Relaxed structures: Fm-3m RbCl(110) on Fd-3m Ge(110)

3 cells of RbCl(110) on 4 of Ge(110), with [1-1-2] along [1-10]; the film is strained by −0.3% and −0.3% in the plane and +0.3% along its normal. The learned potential PET-MAD placed the film on the substrate, for up to three pairs of terminations. DFT then relaxed up to 6 Å on each side of the interface, with the rest of the substrate held and the rest of the film rigid, and the same atoms of each slab alone.

The interface (24 Cl, 88 Ge, 8 H and 24 Rb atoms), relaxed in r2SCAN+rVV10:
144
Lattice="8.0016 0 0 0 11.316 0 0 0 53.76" pbc="T T F"
H 0.011 1.942 6.744
H 4.012 1.942 6.744
H 2.002 5.136 6.74
H 6.002 5.136 6.74
H 0.011 7.6 6.744
H 4.012 7.6 6.744
H 2.002 10.794 6.74
H 6.002 10.794 6.74
Ge 0.004 2.852 7.986
Ge 4.005 2.852 7.986
Ge 2.004 4.229 7.986
Ge 6.005 4.229 7.986
Ge 0.004 8.509 7.986
Ge 4.005 8.509 7.986
Ge 2.004 9.887 7.986
Ge 6.005 9.887 7.986
Ge 2.004 0.001 9.957
Ge 6.005 0.001 9.957
Ge 0.004 1.418 9.957
Ge 4.005 1.418 9.957
Ge 2.004 5.659 9.957
Ge 6.005 5.659 9.957
Ge 0.004 7.076 9.957
Ge 4.005 7.076 9.957
Ge 0.002 2.829 11.959
Ge 4.003 2.829 11.959
Ge 2.003 4.246 11.959
Ge 6.004 4.246 11.959
Ge 0.002 8.487 11.959
Ge 4.003 8.487 11.959
Ge 2.003 9.904 11.959
Ge 6.004 9.904 11.959
Ge 2 0 13.96
Ge 6.001 0 13.96
Ge 0 1.414 13.96
Ge 4.001 1.414 13.96
Ge 2 5.658 13.96
Ge 6.001 5.658 13.96
Ge 0 7.073 13.96
Ge 4.001 7.073 13.96
Ge 0 2.829 15.96
Ge 4.001 2.829 15.96
Ge 2 4.244 15.96
Ge 6.001 4.244 15.96
Ge 0 8.487 15.96
Ge 4.001 8.487 15.96
Ge 2 9.902 15.96
Ge 6.001 9.902 15.96
Ge 2 0 17.961
Ge 6.001 0 17.961
Ge 0 1.414 17.961
Ge 4.001 1.414 17.961
Ge 2 5.658 17.961
Ge 6.001 5.658 17.961
Ge 0 7.073 17.961
Ge 4.001 7.073 17.961
Ge 0 2.829 19.961
Ge 4.001 2.829 19.961
Ge 2 4.244 19.961
Ge 6.001 4.244 19.961
Ge 0 8.487 19.961
Ge 4.001 8.487 19.961
Ge 2 9.902 19.961
Ge 6.001 9.902 19.961
Ge 2 0 21.962
Ge 6.001 0 21.962
Ge 0 1.414 21.962
Ge 4.001 1.414 21.962
Ge 2 5.658 21.962
Ge 6.001 5.658 21.962
Ge 0 7.073 21.962
Ge 4.001 7.073 21.962
Ge 4.017 8.512 23.933
Ge 1.998 9.883 23.939
Ge 0.003 2.808 23.989
Ge 4.014 2.844 23.962
Ge 1.994 4.254 23.986
Ge 6.016 4.264 23.989
Ge 0 8.47 23.97
Ge 6.024 9.918 23.987
Ge 3.997 7.05 25.917
Ge 6.032 0 26.035
Ge 3.979 1.346 25.965
Ge 0.072 1.383 26.023
Ge 1.97 5.681 25.987
Ge 6.036 5.675 26.001
Ge 8 7.176 26.048
Ge 2.023 11.192 25.985
Ge 4 3.292 27.394
Ge 3.828 8.773 27.619
Ge 0.117 3.099 27.777
Ge 6.114 9.606 27.876
Ge 6.026 4.38 28.142
Ge 2.079 4.577 28.244
Ge 1.919 10.121 28.224
Ge 0.164 8.228 28.276
Cl 0.202 1.995 29.931
Cl 5.734 10.763 30.012
Rb 3.425 1.696 30.395
Rb 5.86 6.523 30.714
Cl 3.165 8.021 31.089
Rb 0.606 9.91 31.185
Cl 4.786 4.021 32.952
Rb 2.121 5.9 33.042
Rb 7.427 2.237 33.073
Rb 4.739 9.747 33.116
Cl 2.152 0.443 33.19
Cl 7.417 7.813 33.241
Cl 6.14 0.294 35.422
Rb 3.473 2.18 35.422
Cl 0.806 4.066 35.422
Rb 6.14 5.952 35.422
Cl 3.473 7.838 35.422
Rb 0.806 9.724 35.422
Cl 2.139 0.294 37.747
Rb 7.474 2.18 37.747
Cl 4.806 4.066 37.747
Rb 2.139 5.952 37.747
Cl 7.474 7.838 37.747
Rb 4.806 9.724 37.747
Cl 6.14 0.294 40.072
Rb 3.473 2.18 40.072
Cl 0.806 4.066 40.072
Rb 6.14 5.952 40.072
Cl 3.473 7.838 40.072
Rb 0.806 9.724 40.072
Cl 2.139 0.294 42.397
Rb 7.474 2.18 42.397
Cl 4.806 4.066 42.397
Rb 2.139 5.952 42.397
Cl 7.474 7.838 42.397
Rb 4.806 9.724 42.397
Rb 3.479 2.182 44.747
Rb 6.146 5.954 44.747
Rb 0.812 9.726 44.747
Cl 6.141 0.293 44.778
Cl 0.807 4.065 44.778
Cl 3.474 7.837 44.778
Cl 2.144 0.296 46.978
Rb 7.473 2.178 46.973
Cl 4.811 4.069 46.978
Rb 2.138 5.95 46.973
Cl 7.478 7.841 46.978
Rb 4.805 9.722 46.973

The strained slab of Fm-3m RbCl(110) alone (24 Cl and 24 Rb atoms), relaxed in r2SCAN+rVV10:
48
Lattice="8.0016 0 0 0 11.316 0 0 0 30.24" pbc="T T F"
Cl 6.19 0.243 7.041
Cl 0.849 4.022 7.046
Rb 3.51 2.123 7.074
Rb 6.183 5.904 7.081
Cl 3.526 7.785 7.052
Rb 0.847 9.66 7.077
Cl 2.183 0.241 9.268
Rb 7.523 2.127 9.27
Cl 4.85 4.006 9.275
Rb 2.191 5.901 9.281
Cl 7.516 7.786 9.283
Rb 4.858 9.682 9.28
Cl 6.188 0.243 11.643
Rb 3.521 2.129 11.643
Cl 0.854 4.015 11.643
Rb 6.188 5.901 11.643
Cl 3.521 7.787 11.643
Rb 0.854 9.673 11.643
Cl 2.187 0.243 13.968
Rb 7.522 2.129 13.968
Cl 4.854 4.015 13.968
Rb 2.187 5.901 13.968
Cl 7.522 7.787 13.968
Rb 4.854 9.673 13.968
Cl 6.188 0.243 16.293
Rb 3.521 2.129 16.293
Cl 0.854 4.015 16.293
Rb 6.188 5.901 16.293
Cl 3.521 7.787 16.293
Rb 0.854 9.673 16.293
Cl 2.187 0.243 18.618
Rb 7.522 2.129 18.618
Cl 4.854 4.015 18.618
Rb 2.187 5.901 18.618
Cl 7.522 7.787 18.618
Rb 4.854 9.673 18.618
Cl 6.189 0.241 20.999
Rb 3.527 2.131 20.968
Cl 0.855 4.013 20.999
Rb 6.194 5.902 20.968
Cl 3.522 7.785 20.999
Rb 0.86 9.675 20.968
Cl 2.192 0.245 23.199
Rb 7.521 2.127 23.194
Cl 4.859 4.017 23.199
Rb 2.186 5.899 23.194
Cl 7.526 7.789 23.199
Rb 4.853 9.671 23.194
